Relaxed structures from a DFT study of a free-standing (100) film of 8 cation layers cut from anatase (I41/amd) TiO2; 2×1 cell, with 4 HCl taken up on each face per 72 Å² cell

They can include metastable forms, forms that only their symmetry keeps from distorting, and reference structures, such as a clean host or a free molecule. Many lattices were held, and may come from another functional. Learned potentials proposed many of the starting structures, and made any amorphous part.

A film (8 Cl, 8 H, 64 O and 32 Ti atoms), relaxed in r2SCAN+rVV10:
112
Lattice="7.5494 0 0 0 9.5298 0 0 0 32.1" pbc="T T F"
H 0.904 0.384 6.977
H 6.982 0.894 7.007
Cl 3.694 9.314 6.985
Cl 5.74 2.703 7.124
Cl 1.849 2.76 7.146
O 0.023 0.18 7.332
H 1.816 4.995 8.731
H 5.77 4.982 8.718
Cl 0.026 7.249 8.945
Ti 3.776 9.397 9.232
O 5.659 0.407 9.32
O 1.897 0.413 9.359
O 3.78 2.028 9.444
Ti 1.945 2.403 9.387
Ti 5.606 2.392 9.394
O 3.783 7.589 9.429
Ti 0.005 0.127 9.475
O 1.871 4.398 9.486
O 5.688 4.386 9.471
O 0.003 1.992 9.557
Ti 3.785 7.213 11.207
O 1.926 2.84 11.32
O 5.635 2.834 11.317
O 1.892 6.78 11.317
O 5.677 6.776 11.305
O 7.546 9.082 11.254
O 3.784 9.188 11.292
Ti 1.918 4.812 11.415
Ti 5.653 4.808 11.407
O 0.008 5.185 11.441
O 3.785 5.205 11.375
Ti 0.009 7.126 11.439
Ti 3.78 9.526 13.12
O 1.886 0.412 13.174
O 5.675 0.414 13.18
O 0.006 1.993 13.189
O 3.781 1.997 13.229
Ti 1.903 2.397 13.18
Ti 5.658 2.397 13.184
O 1.904 4.381 13.248
O 5.661 4.38 13.243
O 0.007 7.564 13.229
O 3.787 7.581 13.202
Ti 0.005 0.025 13.256
Ti 3.783 7.171 15.043
O 1.876 2.791 15.099
O 5.686 2.791 15.099
Ti 5.667 4.784 15.147
O 0.008 5.184 15.133
O 3.784 5.184 15.108
O 1.896 6.765 15.1
O 5.67 6.765 15.102
O 3.779 9.143 15.098
O 0.007 9.151 15.1
Ti 1.9 4.784 15.151
Ti 0.009 7.16 15.172
Ti 3.781 0 16.928
O 1.894 0.394 17.002
O 5.669 0.394 17
O 0.006 1.975 16.995
O 3.782 1.975 16.967
Ti 1.891 2.376 16.951
Ti 5.673 2.376 16.954
O 1.913 4.368 17.003
O 5.654 4.368 17.003
O 0.012 7.546 17.002
O 3.783 7.538 17
Ti 0.007 9.518 17.059
Ti 3.784 7.133 18.844
O 1.887 2.776 18.853
O 5.677 2.777 18.858
Ti 1.887 4.76 18.924
Ti 5.681 4.761 18.919
O 0.009 5.16 18.875
O 3.784 5.165 18.914
O 1.904 6.745 18.926
O 5.664 6.744 18.919
O 0.003 9.106 18.9
O 3.783 9.123 18.872
Ti 0.009 7.161 18.98
Ti 3.781 0.028 20.664
O 0.005 1.948 20.724
O 3.782 1.969 20.66
Ti 1.872 2.34 20.685
Ti 5.686 2.345 20.693
O 1.898 0.373 20.786
O 5.662 0.377 20.798
O 1.864 4.314 20.782
O 5.705 4.32 20.785
O 0.005 7.495 20.808
O 3.792 7.601 20.846
Ti 0.005 9.47 20.895
O 3.786 5.159 22.545
O 1.917 2.753 22.615
O 5.652 2.767 22.629
Ti 3.783 7.025 22.626
Ti 1.844 4.748 22.715
Ti 5.733 4.76 22.707
O 0.01 5.124 22.658
O 1.892 6.739 22.742
O 0.006 9.092 22.673
O 5.679 6.745 22.78
Ti 0.013 7.284 22.87
Cl 3.765 9.431 23.158
H 1.973 2.155 23.368
H 5.572 2.169 23.381
O 3.767 6.967 24.768
Cl 1.94 4.39 24.956
Cl 5.6 4.447 24.977
H 4.361 6.256 25.092
H 2.887 6.757 25.123
Cl 0.094 7.366 25.117

A film (8 Cl, 8 H, 64 O and 32 Ti atoms), relaxed in r2SCAN+rVV10:
112
Lattice="7.5494 0 0 0 9.5298 0 0 0 32.1" pbc="T T F"
H 2.604 1.64 7.006
H 1.063 1.771 6.997
Cl 5.676 2.629 6.979
Cl 0.033 9.211 7.149
Cl 3.718 9.224 7.138
O 1.872 2.208 7.324
H 0.065 6.967 8.729
H 3.689 6.965 8.728
Cl 1.877 4.697 8.935
Ti 5.655 2.56 9.224
O 3.771 2.013 9.323
O 7.537 2.013 9.336
Ti 3.828 0.029 9.4
Ti 7.482 0.022 9.409
O 5.653 4.364 9.424
O 5.653 0.399 9.46
Ti 1.877 2.288 9.459
O 0.008 7.56 9.486
O 3.753 7.563 9.481
O 1.88 0.426 9.564
O 1.881 2.868 11.246
Ti 5.657 4.732 11.207
O 5.654 2.76 11.283
O 3.762 5.175 11.299
O 7.548 5.173 11.302
O 3.799 9.114 11.325
O 7.51 9.111 11.33
Ti 1.875 4.835 11.424
O 5.655 6.744 11.386
O 1.881 6.768 11.443
Ti 3.792 7.135 11.409
Ti 7.52 7.15 11.422
Ti 5.658 2.431 13.117
Ti 3.781 0.03 13.183
Ti 7.529 0.019 13.22
O 1.881 0.428 13.197
O 5.654 0.42 13.239
O 0.002 2.006 13.163
O 3.76 2.006 13.161
Ti 1.877 2.392 13.207
O 1.88 4.388 13.217
O 5.657 4.366 13.194
O 3.778 7.569 13.249
O 7.535 7.568 13.253
O 1.878 2.796 15.074
O 5.66 2.798 15.081
Ti 1.876 4.806 15.147
Ti 5.663 4.769 15.056
O 3.77 5.188 15.078
O 7.544 5.183 15.095
O 1.883 6.766 15.133
O 5.656 6.768 15.125
Ti 3.781 7.157 15.132
O 0.007 9.154 15.118
O 3.754 9.152 15.109
Ti 7.537 7.183 15.168
Ti 3.775 0.041 16.948
Ti 5.664 2.417 16.925
Ti 7.538 0.004 17.038
O 1.881 0.422 17.017
O 5.656 0.417 16.999
O 3.768 2 16.959
O 7.544 2.002 16.968
Ti 1.871 2.392 16.958
O 1.897 4.386 16.983
O 5.643 4.388 16.977
O 3.772 7.56 17.017
O 7.544 7.562 17.012
O 1.873 2.801 18.841
O 5.667 2.801 18.843
Ti 1.871 4.791 18.916
Ti 5.673 4.78 18.872
O 3.771 5.19 18.897
O 7.547 5.183 18.854
O 1.893 6.769 18.935
O 5.651 6.768 18.925
Ti 3.775 7.153 18.883
O 7.539 9.129 18.9
O 3.773 9.15 18.876
Ti 7.544 7.193 18.975
O 3.77 1.999 20.647
Ti 3.775 0.066 20.668
O 7.543 1.975 20.709
Ti 1.856 2.364 20.679
Ti 5.678 2.383 20.675
O 1.887 0.403 20.787
O 5.65 0.407 20.798
O 1.852 4.341 20.767
O 5.692 4.346 20.767
O 7.542 7.521 20.81
O 3.78 7.63 20.845
Ti 7.54 9.493 20.887
O 3.773 5.187 22.53
O 1.903 2.785 22.603
O 5.644 2.796 22.615
O 7.548 5.155 22.64
Ti 3.774 7.048 22.631
Ti 1.828 4.783 22.704
Ti 5.722 4.787 22.681
O 1.881 6.77 22.742
O 7.544 9.123 22.67
O 5.666 6.775 22.773
Ti 0 7.318 22.864
Cl 3.752 9.459 23.157
H 1.954 2.187 23.357
H 5.572 2.202 23.37
O 3.762 6.982 24.765
Cl 1.923 4.42 24.944
Cl 5.587 4.47 24.957
H 4.364 6.273 25.082
H 2.885 6.76 25.121
Cl 0.075 7.388 25.113

A film (8 Cl, 8 H, 64 O and 32 Ti atoms), relaxed in r2SCAN+rVV10:
112
Lattice="7.5494 0 0 0 9.5298 0 0 0 32.2" pbc="T T F"
H 2.774 1.987 7.025
Cl 5.587 2.624 7.033
H 1.291 1.513 7.063
Cl 0.07 9.234 7.19
Cl 3.738 9.186 7.203
O 1.899 2.217 7.381
H 0.087 6.966 8.774
H 3.707 6.952 8.786
Cl 1.902 4.692 8.992
Ti 5.662 2.551 9.281
Ti 3.834 0.017 9.444
O 3.78 2.003 9.402
O 7.545 2.008 9.373
Ti 7.49 0.02 9.466
O 5.663 0.389 9.508
Ti 1.887 2.282 9.515
O 5.667 4.355 9.479
O 3.757 7.548 9.541
O 0.017 7.558 9.531
O 1.888 0.421 9.616
O 5.668 2.751 11.337
O 1.882 2.859 11.302
Ti 5.671 4.723 11.262
O 0.011 5.166 11.352
O 3.774 5.163 11.361
O 5.667 6.735 11.435
O 3.808 9.102 11.38
O 7.52 9.106 11.38
Ti 1.887 4.826 11.482
O 1.891 6.759 11.497
Ti 3.805 7.125 11.464
Ti 7.534 7.142 11.47
Ti 3.791 0.018 13.232
O 0.011 1.994 13.219
O 3.769 1.995 13.212
Ti 5.668 2.419 13.171
O 5.671 4.354 13.249
Ti 7.538 0.006 13.275
O 1.89 0.416 13.253
O 5.664 0.409 13.293
Ti 1.887 2.379 13.263
O 1.888 4.376 13.273
O 3.789 7.557 13.304
O 7.543 7.558 13.303
O 1.887 2.783 15.129
O 5.667 2.784 15.136
Ti 5.672 4.754 15.111
O 3.779 5.174 15.133
Ti 1.885 4.794 15.203
O 0.004 5.17 15.15
O 1.892 6.753 15.185
O 5.665 6.754 15.177
Ti 3.79 7.143 15.185
Ti 7.546 7.17 15.219
O 0.015 9.141 15.17
O 3.764 9.138 15.163
Ti 3.783 0.027 16.999
O 0.003 1.988 17.022
O 3.776 1.986 17.014
Ti 1.878 2.376 17.014
Ti 5.672 2.403 16.98
O 1.904 4.372 17.038
O 5.652 4.374 17.031
O 1.889 0.408 17.069
O 5.664 0.404 17.054
O 0.002 7.547 17.065
O 3.781 7.546 17.071
Ti 7.545 9.518 17.091
O 1.879 2.788 18.896
O 5.674 2.788 18.898
Ti 5.679 4.767 18.927
O 0.004 5.17 18.909
Ti 3.781 7.139 18.936
O 3.778 9.137 18.929
Ti 1.876 4.778 18.97
O 3.777 5.177 18.95
O 1.899 6.756 18.988
O 5.657 6.754 18.98
Ti 0 7.18 19.029
O 7.547 9.115 18.953
Ti 3.779 0.056 20.719
O 3.776 1.989 20.702
Ti 1.862 2.354 20.735
Ti 5.683 2.372 20.731
O 1.893 0.392 20.841
O 5.656 0.396 20.849
O 0 1.965 20.764
O 1.857 4.331 20.821
O 5.696 4.335 20.821
O 7.548 7.51 20.864
O 3.785 7.619 20.898
Ti 7.546 9.483 20.939
O 3.778 5.179 22.585
O 1.91 2.776 22.659
O 5.65 2.786 22.67
Ti 5.726 4.778 22.735
O 0.003 5.146 22.694
Ti 3.779 7.04 22.684
O 7.548 9.114 22.723
Ti 1.832 4.774 22.758
O 1.886 6.761 22.796
O 5.671 6.766 22.828
Ti 0.005 7.309 22.918
Cl 3.761 9.45 23.209
H 1.962 2.179 23.413
H 5.58 2.194 23.426
O 3.765 6.976 24.819
Cl 1.93 4.412 24.997
Cl 5.593 4.463 25.011
H 4.368 6.269 25.137
H 2.888 6.754 25.175
Cl 0.081 7.381 25.167
